Relaxed structures from a DFT study of CHC adsorbed on Si-terminated Mo5Si3(110)

They can include metastable forms and reference structures, such as a clean host or a free molecule. Learned potentials proposed many of the starting structures, and made any amorphous part.

A slab (C2HMo30Si24), relaxed in rev-vdW-DF2 with the first 21 atoms held:
57
Lattice="10.0396 0 0 -0.743 10.012 0 0 0 22.5" pbc="T T F"
Si 9.141 0.834 6
Si 7.344 2.503 6
Si 5.547 4.172 6
Si 3.75 5.84 6
Si 1.953 7.509 6
Si 0.156 9.178 6
Mo 6.842 0.161 7.01
Mo 1.4 1.508 7.01
Mo 3.248 3.498 7.01
Mo 7.846 4.845 7.01
Mo -0.346 6.835 7.01
Mo 4.251 8.183 7.01
Si 4.121 0.834 7.129
Si 0.527 4.172 7.129
Si 6.973 7.509 7.129
Mo 8.93 2.409 8.058
Mo 5.758 2.597 8.058
Mo 5.335 5.746 8.058
Mo 2.164 5.935 8.058
Mo 1.741 9.083 8.058
Mo 8.61 9.272 8.058
Si 0.77 0.828 9.377
Si 7.457 0.822 9.399
Mo 3.234 1.66 9.404
Mo 1.411 3.355 9.422
Si 3.883 4.175 9.379
Si 7.214 4.167 9.377
Mo -0.353 4.993 9.422
Mo 7.862 6.685 9.404
Si 0.282 7.519 9.379
Si 3.634 7.518 9.377
Mo 5.01 0.014 9.464
Mo 6.089 8.335 9.464
Mo 8.932 2.411 10.704
Mo 2.168 5.939 10.708
Mo 5.77 2.552 10.764
Mo 5.339 5.784 10.752
Mo 1.778 9.09 10.752
Mo 8.563 9.28 10.764
Mo 1.4 1.521 11.716
Mo 3.243 3.52 11.724
Mo 7.859 4.846 11.716
Mo -0.324 6.832 11.724
Si 4.019 0.928 11.774
Si 0.533 4.178 11.83
Si 7.074 7.414 11.774
Mo 4.23 8.159 11.883
Mo 6.908 0.232 11.957
Si 9.22 0.892 12.803
Si 7.396 2.587 12.803
Si 5.543 4.176 12.754
Si 3.736 5.808 12.795
Si 1.921 7.492 12.795
Si 0.159 9.174 12.754
C 5.069 9.062 13.477
C 5.829 9.88 14.116
H 6.918 0.244 15.068

A slab (C2HMo30Si24), relaxed in rev-vdW-DF2 with the first 21 atoms held:
57
Lattice="10.0396 0 0 -0.743 10.012 0 0 0 22.5" pbc="T T F"
Si 9.141 0.834 6
Si 7.344 2.503 6
Si 5.547 4.172 6
Si 3.75 5.84 6
Si 1.953 7.509 6
Si 0.156 9.178 6
Mo 6.842 0.161 7.01
Mo 1.4 1.508 7.01
Mo 3.248 3.498 7.01
Mo 7.846 4.845 7.01
Mo -0.346 6.835 7.01
Mo 4.251 8.183 7.01
Si 4.121 0.834 7.129
Si 0.527 4.172 7.129
Si 6.973 7.509 7.129
Mo 8.93 2.409 8.058
Mo 5.758 2.597 8.058
Mo 5.335 5.746 8.058
Mo 2.164 5.935 8.058
Mo 1.741 9.083 8.058
Mo 8.61 9.272 8.058
Mo 4.994 0.024 9.422
Si 0.769 0.836 9.38
Si 7.453 0.85 9.381
Mo 3.233 1.659 9.423
Mo 1.406 3.355 9.41
Si 3.872 4.178 9.38
Si 7.229 4.176 9.387
Mo -0.367 5.002 9.431
Si 0.276 7.499 9.387
Si 3.61 7.522 9.381
Mo 6.079 8.338 9.419
Mo 7.842 6.702 9.502
Mo 5.759 2.614 10.728
Mo 5.372 5.78 10.718
Mo 1.724 9.082 10.728
Mo 8.578 9.233 10.717
Mo 8.931 2.418 10.753
Mo 2.154 5.932 10.753
Mo 6.814 0.183 11.734
Mo 1.41 1.522 11.722
Mo 3.235 3.488 11.722
Mo 4.227 8.209 11.734
Si 4.115 0.84 11.825
Si 0.58 4.123 11.78
Mo 7.881 4.83 11.838
Mo -0.329 6.801 11.837
Si 6.811 7.659 11.954
Si 9.136 0.803 12.742
Si 5.517 4.173 12.745
Si 3.78 5.848 12.742
Si 0.152 9.207 12.745
Si 7.34 2.483 12.8
Si 1.972 7.515 12.8
C 7.832 6.713 13.126
C 8.723 5.879 13.638
H 9.067 5.561 14.62

A slab (C2HMo30Si24), relaxed in rev-vdW-DF2 with the first 21 atoms held:
57
Lattice="10.0396 0 0 -0.743 10.012 0 0 0 22.5" pbc="T T F"
Si 9.141 0.834 6
Si 7.344 2.503 6
Si 5.547 4.172 6
Si 3.75 5.84 6
Si 1.953 7.509 6
Si 0.156 9.178 6
Mo 6.842 0.161 7.01
Mo 1.4 1.508 7.01
Mo 3.248 3.498 7.01
Mo 7.846 4.845 7.01
Mo -0.346 6.835 7.01
Mo 4.251 8.183 7.01
Si 4.121 0.834 7.129
Si 0.527 4.172 7.129
Si 6.973 7.509 7.129
Mo 8.93 2.409 8.058
Mo 5.758 2.597 8.058
Mo 5.335 5.746 8.058
Mo 2.164 5.935 8.058
Mo 1.741 9.083 8.058
Mo 8.61 9.272 8.058
Si 0.751 0.865 9.366
Si 7.449 0.872 9.374
Mo 3.22 1.672 9.42
Mo 1.408 3.378 9.428
Si 7.208 4.149 9.412
Si 3.894 4.168 9.385
Mo -0.365 4.992 9.429
Mo 7.848 6.684 9.429
Si 0.277 7.508 9.37
Si 3.629 7.532 9.395
Mo 6.099 8.346 9.412
Mo 4.997 0.044 9.495
Mo 8.934 2.405 10.742
Mo 5.329 5.821 10.709
Mo 2.14 5.955 10.737
Mo 1.74 9.113 10.707
Mo 8.647 9.248 10.722
Mo 5.717 2.58 10.871
Mo 1.392 1.548 11.713
Mo 3.198 3.585 11.723
Mo -0.353 6.82 11.733
Mo 6.243 10.005 11.68
Si 0.496 4.193 11.843
Mo 7.806 4.849 11.784
Si 7.037 7.463 11.826
Mo 4.269 8.281 11.791
Si 3.914 0.952 11.92
Si 3.75 5.926 12.747
Si 1.948 7.566 12.747
Si 9.193 0.847 12.81
C 5.974 1.481 12.753
Si 5.492 4.313 12.766
Si 0.174 9.194 12.76
Si 7.45 2.579 12.987
C 5.246 0.292 13.151
H 5.156 0.003 14.205
